Relaxed structures from a DFT study of the Si-terminated fluorite CoSi2(111) / 3.3 F atoms per nm² / Si-terminated fluorite CoSi2(111) junction

They can include metastable forms and reference structures, such as a clean host or a free molecule. Learned potentials proposed many of the starting structures, and made any amorphous part.

One of the parted halves (Co15FSi30), relaxed in r2SCAN with the first 30 atoms held:
46
Lattice="6.5102 0 0 -3.2551 9.3966 0 0 0 37" pbc="T T F"
Si 2.17 0 6.5
Si 5.425 1.879 6.5
Si 2.17 3.759 6.5
Si -1.085 5.638 6.5
Si 2.17 7.517 6.5
Co 0 0 7.267
Co 3.255 1.879 7.267
Co 0 3.759 7.267
Co 3.255 5.638 7.267
Co 0 7.517 7.267
Si 4.34 0 8.034
Si 1.085 1.879 8.034
Si 4.34 3.759 8.034
Si 1.085 5.638 8.034
Si -2.17 7.517 8.034
Si 0 0 9.569
Si 3.255 1.879 9.569
Si 0 3.759 9.569
Si 3.255 5.638 9.569
Si 0 7.517 9.569
Co 4.34 0 10.336
Co 1.085 1.879 10.336
Co 4.34 3.759 10.336
Co 1.085 5.638 10.336
Co -2.17 7.517 10.336
Si 2.17 0 11.103
Si 5.425 1.879 11.103
Si 2.17 3.759 11.103
Si -1.085 5.638 11.103
Si 2.17 7.517 11.103
Si 1.084 1.896 12.628
Si 4.339 3.736 12.628
Si 4.351 0.002 12.664
Si 1.095 5.632 12.664
Si -2.138 7.515 12.665
Co 2.178 0.012 13.356
Co 5.43 1.879 13.412
Co 2.174 3.753 13.412
Co -1.078 5.62 13.356
Co 2.195 7.515 13.353
Si 0.015 0.01 14.017
Si 3.27 5.624 14.017
Si 3.259 1.883 14.052
Si 0.003 3.754 14.052
Si 0.001 7.515 14.092
F 0.033 7.515 15.698

One of the parted halves (Co25FSi50), relaxed in r2SCAN with the first 30 atoms held:
76
Lattice="6.5102 0 0 -3.2551 9.3966 0 0 0 37" pbc="T T F"
Si 2.123 0.086 25.066
Si 5.378 1.965 25.066
Si 2.123 3.844 25.066
Si -1.132 5.724 25.066
Si 2.123 7.603 25.066
Co 6.463 0.086 25.834
Co 3.208 1.965 25.834
Co -0.047 3.844 25.834
Co 3.208 5.724 25.834
Co -0.047 7.603 25.834
Si 4.293 0.086 26.601
Si 1.038 1.965 26.601
Si 4.293 3.844 26.601
Si 1.038 5.724 26.601
Si -2.217 7.603 26.601
Si 6.463 0.086 28.135
Si 3.208 1.965 28.135
Si -0.047 3.844 28.135
Si 3.208 5.724 28.135
Si -0.047 7.603 28.135
Co 4.293 0.086 28.902
Co 1.038 1.965 28.902
Co 4.293 3.844 28.902
Co 1.038 5.724 28.902
Co -2.217 7.603 28.902
Si 2.123 0.086 29.67
Si 5.378 1.965 29.67
Si 2.123 3.844 29.67
Si -1.132 5.724 29.67
Si 2.123 7.603 29.67
F -0.862 5.119 14.493
Co 1.055 1.962 15.412
Si 5.389 1.854 15.764
Si 2.233 3.8 15.77
Si 2.198 0.006 15.869
Si -1.243 5.771 15.907
Si 2.117 7.561 16.003
Co 6.495 0.039 16.611
Co 3.346 1.942 16.581
Co 3.141 5.63 16.647
Co -0.078 7.516 16.657
Si 4.318 0.02 17.386
Si 4.316 3.818 17.387
Si 0.995 5.686 17.417
Si -2.257 7.571 17.418
Si 1.16 1.837 17.508
Si 6.449 0.049 18.914
Si 3.254 1.945 18.906
Si -0.072 3.871 18.928
Si 3.197 5.723 18.937
Si -0.051 7.597 18.937
Co 4.299 0.083 19.704
Co 1.022 2.004 19.657
Co 4.295 3.835 19.679
Co 1.018 5.701 19.705
Co -2.224 7.601 19.719
Si 2.116 0.097 20.46
Si 5.376 1.955 20.484
Si 2.14 3.846 20.48
Si -1.145 5.722 20.481
Si 2.107 7.583 20.466
Si 4.29 0.081 22.01
Si 1.036 1.963 21.992
Si 4.298 3.839 22
Si 1.031 5.719 22.01
Si -2.222 7.597 22.017
Co 2.115 0.089 22.757
Co 5.378 1.961 22.77
Co 2.125 3.837 22.76
Co -1.139 5.719 22.771
Co 2.114 7.595 22.764
Si 6.456 0.078 23.524
Si 3.206 1.96 23.525
Si -0.047 3.841 23.527
Si 3.201 5.719 23.531
Si -0.059 7.603 23.53
